Relaxed structures from a DFT study of one Au atom on free-standing monolayer 1H-MoS2 with two S vacancies, one in each face and as close as they can be, at 2% biaxial tension

They can include metastable forms and reference structures, such as a clean host or a free molecule. Learned potentials proposed many of the starting structures, and made any amorphous part.

A slab (AuMo27S52, net moment 1 μB), relaxed in r2SCAN+rVV10:
80
Lattice="14.5613 8.407 0 -14.5613 8.407 0 0 0 17" pbc="T T F"
S -1.571 2.734 6.71
S 1.583 2.692 6.719
S -4.826 2.792 6.697
S -6.462 5.598 6.688
S -3.215 5.585 6.69
S 0.017 5.561 6.705
S 3.243 5.566 6.69
S 6.497 5.592 6.685
S -11.42 8.398 6.719
S -8.101 8.399 6.69
S -4.838 8.402 6.684
S -1.598 8.391 6.689
S 1.637 8.384 6.688
S 4.877 8.389 6.684
S 8.136 8.401 6.69
S 11.448 8.423 6.734
S -9.707 11.187 6.692
S -6.45 11.204 6.685
S -3.199 11.218 6.691
S 0.024 11.205 6.698
S 3.248 11.203 6.69
S 6.487 11.201 6.688
S -4.803 14.018 6.698
S 4.844 14.014 6.705
S -1.524 14.075 6.734
S 1.601 14.053 6.711
Mo -6.456 3.729 8.225
Mo -3.214 3.725 8.238
Mo 3.241 3.698 8.235
Mo -8.084 6.532 8.226
Mo -4.838 6.531 8.22
Mo -1.602 6.52 8.228
Mo 1.635 6.513 8.227
Mo 4.87 6.516 8.218
Mo 8.122 6.53 8.224
Mo -9.719 9.331 8.235
Mo -6.464 9.333 8.218
Mo -3.215 9.337 8.22
Mo 0.021 9.324 8.225
Mo 3.256 9.325 8.221
Mo 6.499 9.327 8.22
Mo 9.747 9.339 8.238
Mo -8.074 12.13 8.22
Mo -4.826 12.142 8.224
Mo -1.581 12.145 8.238
Mo 1.639 12.134 8.238
Mo 4.865 12.133 8.227
Mo -3.183 14.954 8.247
Mo -1.536 0.959 8.293
Mo 0.013 3.689 8.255
Mo -13.013 9.279 8.282
Mo 3.221 14.947 8.255
Mo 0.081 14.969 8.293
S 1.622 2.743 9.788
S -4.841 2.799 9.764
S -1.607 2.788 9.805
S -6.458 5.6 9.758
S -3.225 5.6 9.764
S 0.018 5.587 9.769
S 3.253 5.579 9.76
S 6.494 5.592 9.754
S -11.356 8.407 9.788
S -8.084 8.401 9.759
S -4.84 8.403 9.753
S -1.602 8.394 9.758
S 1.641 8.387 9.758
S 4.877 8.387 9.753
S 8.119 8.398 9.76
S 11.384 8.412 9.779
S -9.69 11.197 9.762
S -6.452 11.201 9.754
S -3.21 11.205 9.76
S 0.023 11.188 9.765
S 3.257 11.188 9.764
S 6.489 11.196 9.758
S -4.824 14.007 9.764
S -1.565 14.026 9.78
S 1.631 13.995 9.805
S 4.867 14.002 9.768
Au 0 16.791 10.316

A slab (AuMo27S52, net moment 1 μB), relaxed in r2SCAN+rVV10:
80
Lattice="14.5613 8.407 0 -14.5613 8.407 0 0 0 17" pbc="T T F"
S 6.432 5.524 6.95
S -3.185 5.797 6.896
S 7.948 8.266 6.895
S -11.332 8.391 6.949
S 1.65 8.428 6.95
S -1.569 8.481 6.95
S -6.475 11.17 6.95
S 1.628 14.024 6.948
S -4.636 2.676 7.042
S 1.65 2.772 6.96
S -1.554 2.965 6.963
S -6.413 5.547 6.968
S -9.683 5.59 6.97
S 3.245 5.588 6.957
S 0.053 5.66 6.973
S 11.216 8.27 6.963
S -8.065 8.358 6.953
S -4.841 8.433 6.957
S 4.837 8.382 6.957
S -9.702 11.156 6.96
S -3.217 11.208 6.957
S 0.048 11.23 6.96
S 3.29 11.212 6.953
S 6.551 11.187 6.967
S -4.875 13.938 6.973
S -1.577 13.998 6.96
Mo -2.761 1.594 8.526
Mo -6.37 3.677 8.497
Mo 3.262 3.716 8.498
Mo 0.113 3.796 8.509
Mo -3.103 4.086 8.504
Mo 8.018 6.447 8.498
Mo -11.325 6.538 8.501
Mo -8.044 6.501 8.495
Mo 4.848 6.501 8.495
Mo -4.822 6.577 8.495
Mo -1.575 6.645 8.498
Mo 1.658 6.574 8.499
Mo 9.471 9.05 8.504
Mo -9.682 9.284 8.492
Mo -6.469 9.323 8.493
Mo 3.252 9.347 8.493
Mo 6.454 9.294 8.495
Mo -12.834 9.365 8.517
Mo -3.207 9.364 8.494
Mo 0.049 9.377 8.493
Mo -8.097 12.082 8.493
Mo -4.865 12.091 8.499
Mo -1.588 12.13 8.498
Mo 1.68 12.149 8.492
Mo 4.909 12.122 8.495
Mo -3.231 14.817 8.509
Mo 0.033 14.838 8.517
Au -0.597 0.343 9.503
S -4.634 2.675 9.962
S -6.414 5.55 10.023
S 6.429 5.521 10.04
S -9.679 5.587 10.023
S 3.25 5.591 10.037
S 0.054 5.671 10.034
S -8.065 8.36 10.034
S -4.843 8.435 10.03
S 1.65 8.433 10.039
S 4.834 8.383 10.03
S -1.568 8.485 10.04
S -9.696 11.155 10.03
S -6.478 11.167 10.039
S -3.217 11.203 10.036
S 0.052 11.226 10.029
S 3.288 11.21 10.034
S 6.548 11.185 10.023
S -4.885 13.93 10.034
S 1.669 2.796 10.062
S -1.568 3.008 10.105
S -3.189 5.81 10.1
S 7.934 8.263 10.1
S 11.172 8.26 10.105
S -11.317 8.395 10.051
S -1.587 13.97 10.062
S 1.632 14.009 10.051

A slab (AuMo27S52, net moment 1 μB), relaxed in r2SCAN+rVV10:
80
Lattice="14.5613 8.407 0 -14.5613 8.407 0 0 0 17" pbc="T T F"
S 1.668 2.795 6.937
S -1.569 3.008 6.895
S -3.19 5.809 6.901
S 7.934 8.264 6.901
S 11.172 8.261 6.895
S -11.317 8.395 6.948
S -1.587 13.97 6.937
S 1.632 14.009 6.948
S -4.634 2.675 7.039
S -6.414 5.55 6.978
S 6.429 5.522 6.959
S -9.679 5.588 6.977
S 3.25 5.591 6.963
S 0.054 5.671 6.966
S -8.065 8.36 6.966
S -4.843 8.435 6.97
S 1.65 8.433 6.96
S 4.835 8.383 6.97
S -1.568 8.485 6.959
S -9.697 11.155 6.97
S -6.478 11.167 6.96
S -3.218 11.203 6.962
S 0.052 11.226 6.969
S 3.289 11.21 6.965
S 6.548 11.186 6.977
S -4.885 13.931 6.965
Au -0.596 0.344 7.496
Mo -2.761 1.593 8.474
Mo -6.37 3.677 8.504
Mo 3.262 3.716 8.501
Mo 0.113 3.795 8.491
Mo -3.103 4.085 8.497
Mo 8.018 6.448 8.501
Mo -11.325 6.538 8.499
Mo -8.044 6.501 8.506
Mo 4.848 6.501 8.505
Mo -4.822 6.577 8.506
Mo -1.575 6.645 8.501
Mo 1.657 6.573 8.5
Mo 9.471 9.051 8.497
Mo -9.682 9.284 8.508
Mo -6.469 9.323 8.506
Mo 3.252 9.347 8.506
Mo 6.454 9.294 8.505
Mo -12.834 9.365 8.483
Mo -3.207 9.364 8.505
Mo 0.049 9.376 8.506
Mo -8.096 12.083 8.506
Mo -4.865 12.091 8.5
Mo -1.588 12.13 8.501
Mo 1.68 12.149 8.507
Mo 4.909 12.122 8.505
Mo -3.231 14.817 8.49
Mo 0.034 14.838 8.482
S -4.636 2.675 9.958
S 1.65 2.772 10.039
S -1.554 2.964 10.038
S -6.414 5.547 10.033
S 6.432 5.524 10.049
S -9.684 5.59 10.03
S 3.245 5.587 10.042
S 0.053 5.659 10.026
S 11.217 8.269 10.037
S -8.065 8.358 10.047
S -4.841 8.434 10.042
S 1.649 8.428 10.049
S 4.836 8.382 10.042
S -1.569 8.481 10.05
S -9.701 11.156 10.039
S -6.474 11.171 10.049
S -3.217 11.209 10.042
S 0.048 11.23 10.039
S 3.29 11.211 10.047
S 6.55 11.187 10.033
S -4.875 13.938 10.026
S -1.577 13.998 10.038
S -3.185 5.797 10.105
S 7.948 8.266 10.104
S -11.332 8.392 10.051
S 1.627 14.024 10.051
